Relaxed surfaces of Ag3Ta4O12 (Im-3)

Miller indices refer to the conventional cell with roughly a = 7.8 Å. A slab's termination, or an adsorbate's site, needn't be the most stable one. Unless it was free, the lattice is the bulk crystal's, which may come from another functional.

A (100) slab (9 Ag, 36 O and 12 Ta atoms, net moment 1 μB), relaxed in r2SCAN with the first 19 atoms held:
57
Lattice="7.782 0 0 0 7.782 0 0 0 24.9296" pbc="T T F"
O 1.66 3.891 11.341
O 6.122 3.891 11.341
O 0 1.643 11.357
O 0 6.139 11.357
Ta 1.945 1.945 11.643
Ta 5.836 1.945 11.643
Ta 1.945 5.836 11.643
Ta 5.836 5.836 11.643
O 2.231 0 11.945
O 5.551 0 11.945
O 3.891 2.248 11.929
O 3.891 5.534 11.929
Ag 3.891 0 13.589
O 1.643 2.231 13.589
O 6.139 2.231 13.589
Ag 0 3.891 13.589
Ag 3.891 3.891 13.589
O 1.643 5.551 13.589
O 6.139 5.551 13.589
O 3.891 1.964 7.235
O 3.891 5.818 7.235
O 1.932 0 7.304
O 5.85 0 7.304
O 1.916 3.891 7.519
O 5.866 3.891 7.519
O 0 1.931 7.688
O 0 5.851 7.688
Ta 2.01 1.924 7.764
Ta 5.772 1.924 7.764
Ta 2.01 5.858 7.764
Ta 5.772 5.858 7.764
Ag 0 3.891 9.528
Ag 0 0 9.559
O 2.233 1.743 9.572
O 5.549 1.743 9.572
O 2.233 6.039 9.572
O 5.549 6.039 9.572
Ag 3.891 0 9.924
O 2.129 0 15.078
O 5.653 0 15.078
O 3.891 2.211 15.17
O 3.891 5.571 15.17
Ta 1.978 1.915 15.631
Ta 5.804 1.915 15.631
Ta 1.978 5.867 15.631
Ta 5.804 5.867 15.631
O 0 1.79 15.917
O 1.797 3.891 15.933
O 5.985 3.891 15.933
O 0 5.992 15.917
O 2.41 1.372 17.403
O 5.372 1.372 17.403
Ag 0 3.891 17.439
O 2.41 6.41 17.403
O 5.372 6.41 17.403
Ag 0 0 17.516
Ag 3.891 0 17.497

A (211) slab (12 Ag, 48 O and 16 Ta atoms, net moment 1.9 μB), relaxed in r2SCAN with the first 29 atoms held:
76
Lattice="6.7394 0 0 0 11.0054 0 0 0 28.052" pbc="T T F"
Ag 2.246 2.751 11.975
Ta 5.616 2.751 11.975
O 2.237 5.918 11.982
Ag 2.246 8.254 11.975
Ta 5.616 8.254 11.975
O 2.256 10.59 11.969
O 4.502 4.341 12.413
O 4.153 1.578 12.64
O 4.832 9.843 12.88
O 4.502 7.08 13.133
O 0.339 8.242 13.324
Ag 0 0 13.564
Ta 3.37 0 13.564
Ta 3.37 5.503 13.564
O 6.4 2.763 13.804
O 2.237 3.925 13.995
O 1.907 1.162 14.248
O 2.586 9.428 14.488
O 2.237 6.665 14.715
O 4.502 5.087 15.146
O 4.484 0.416 15.159
Ta 1.123 2.751 15.152
Ag 4.493 2.751 15.152
Ta 1.123 8.254 15.152
Ag 4.493 8.254 15.152
O 0.009 9.843 15.59
O 6.4 7.08 15.817
O 0.339 4.341 16.057
O 0.009 1.578 16.31
O 3.684 2.548 7.435
O 4.346 8.677 7.652
Ag 6.577 2.617 8.266
Ag 6.234 7.767 8.285
O 6.652 0.522 8.809
O 0.108 4.712 8.802
O 4.418 6.581 8.82
Ta 3.195 8.225 9.018
Ta 3.336 2.768 9.129
O 1.609 7.064 9.145
O 2.148 9.8 9.203
O 2.693 4.515 9.654
O 2.189 1.521 9.908
O 4.928 2.687 10.134
Ta 0.952 5.437 10.21
Ta 0.898 10.96 10.187
Ag 4.451 5.479 10.483
O 4.026 8.37 10.734
O 6.634 9.36 10.781
O 6.25 6.601 10.999
O 0.343 3.922 11.356
O 6.701 1.133 11.588
O 2.548 2.782 16.587
Ta 5.586 0.01 16.712
Ta 5.633 5.52 16.675
Ag 2.232 5.586 16.776
O 1.937 8.235 16.959
O 4.537 9.443 17.186
O 4.209 6.604 17.476
O 4.915 3.87 17.721
O 4.505 1.175 17.991
Ta 3.453 2.736 18.178
O 0.065 5.69 18.349
O 0.056 10.681 18.297
Ag 0.155 8.209 18.414
Ta 3.572 8.228 18.445
Ag 0.115 2.87 18.461
O 2.005 1.753 19.228
O 2.698 4.21 19.247
O 2.774 9.847 19.285
Ta 1.383 0.004 19.572
O 2.319 7.219 19.617
O 4.955 8.133 19.64
Ta 1.427 5.565 19.693
Ag 6.092 9.275 20.97
O 0.698 5.285 21.243
O 0.732 10.844 21.248

A (310) slab (15 Ag, 60 O and 20 Ta atoms, net moment 2.9 μB), relaxed in r2SCAN with the first 37 atoms held:
95
Lattice="7.782 0 0 -3.891 12.3044 0 0 0 27.2044" pbc="T T F"
Ta 1.945 0 11.485
Ta 5.836 0 11.485
Ag 0 6.152 11.485
Ag 3.891 6.152 11.485
O 0 0.176 11.862
O -1.66 8.284 12.196
O 1.66 8.284 12.196
O 2.248 1.755 12.372
O 5.534 1.755 12.372
O 3.891 4.058 12.52
Ta 1.945 3.691 12.716
Ta 5.836 3.691 12.716
Ag 0 9.843 12.716
O 0 3.325 12.912
O -1.643 5.627 13.06
O 1.643 5.627 13.06
O -1.66 11.402 13.235
O 1.66 11.402 13.235
O 3.891 7.207 13.569
Ag 0 1.23 13.946
Ag 3.891 1.23 13.946
Ta -1.945 7.383 13.946
Ta 1.945 7.383 13.946
O 0 7.558 14.323
O 2.231 3.363 14.657
O 5.551 3.363 14.657
O -2.248 9.138 14.833
O 2.248 9.138 14.833
O 3.891 11.441 14.98
Ag 3.891 4.922 15.177
Ta -1.945 11.074 15.177
Ta 1.945 11.074 15.177
O 0 10.707 15.373
O 2.248 0.706 15.521
O 5.534 0.706 15.521
O 2.231 6.481 15.696
O 5.551 6.481 15.696
O -2.07 11.784 7.208
O -0.171 1.263 7.391
O 3.978 1.086 7.539
Ag 3.975 10.539 7.786
Ta 1.914 1.216 7.861
O 1.996 3.209 7.879
O 5.693 3.358 7.899
Ag 3.859 7.396 7.914
Ta 5.806 1.555 7.963
Ag -0.433 10.506 8.233
O 2.343 9.195 8.331
O -2.235 8.851 8.352
O -0.035 4.952 8.607
O 3.903 5.182 8.725
Ta 1.893 4.837 9.024
Ta 5.874 4.962 9.147
O 1.803 6.665 9.626
O 1.75 0.957 9.663
O 5.992 1.057 9.711
O -1.778 6.652 9.908
O -0.002 8.908 9.996
Ta 1.952 8.752 10.121
Ta -2.032 8.744 10.227
Ag 0.036 2.398 10.443
O 3.868 8.308 10.512
O -2.229 10.625 10.569
O 2.184 10.623 10.615
O 1.803 4 10.663
O 5.976 3.957 10.681
O -0.013 12.217 11.163
O 0.007 2.195 15.961
Ag 0.026 8.588 16.4
Ta 1.968 2.447 16.51
Ta 5.913 2.45 16.457
Ag 3.889 8.365 16.469
O 3.902 2.451 16.895
O 1.757 4.289 16.922
O 6.079 4.303 16.888
O -2.189 10.733 17.118
O 2.189 10.73 17.115
O 0.007 6.633 17.483
Ta -1.861 6.044 17.713
Ta 1.945 6.021 17.758
O 3.905 5.828 17.941
O 1.336 2.085 18.342
O 6.417 2.137 18.363
O -2.266 7.962 18.422
O 2.29 7.975 18.439
Ta -1.815 9.788 18.675
Ta 1.842 9.805 18.686
Ag 0.01 3.592 18.904
Ag 4.207 3.633 18.954
Ag 0.024 0.255 19.115
O 0.013 9.91 19.106
O -1.43 5.005 19.274
O 1.4 5.047 19.278
O -2.608 10.742 19.933
O 2.627 10.809 19.916

A (110) slab (6 Ag, 24 O and 8 Ta atoms, net moment 1.9 μB), relaxed in r2SCAN with the first 15 atoms held:
38
Lattice="6.7394 0 0 -2.2465 6.3539 0 0 0 25.4896" pbc="T T F"
Ta 1.123 1.588 11.363
Ag 4.493 1.588 11.363
O 1.907 3.417 11.352
Ag 0 4.765 11.363
Ta 3.37 4.765 11.363
O -1.907 6.114 11.375
O -0.339 2.253 12.537
O 2.256 5.923 12.537
O 2.237 1.151 12.953
O 4.153 3.861 12.953
O -0.009 4.772 13.699
Ta 3.37 0 14.115
Ta -1.123 3.177 14.115
Ag 2.246 3.177 14.115
O 4.502 1.582 14.53
O 1.965 0.5 7.578
O 4.677 4.335 7.578
O 4.632 1.49 8.184
Ag -2.161 6.293 8.451
Ta 3.323 0.059 8.699
Ta 5.545 3.202 8.699
O 0.304 4.551 8.881
O 0.179 1.873 9.662
O 2.787 5.561 9.662
O 2.66 0.839 10.25
O 4.588 3.566 10.25
O 0.388 2.254 15.153
O 2.497 5.237 15.153
O 2.45 0.275 15.832
O 5.05 3.952 15.832
Ta 1.1 1.611 16.718
Ta 3.341 4.78 16.718
O 2.686 2.866 16.975
Ag 0.102 4.693 17.087
O -2.137 6.277 17.121
Ag 4.615 1.502 17.287
O 0.032 2.583 17.864
O 2.068 5.463 17.864
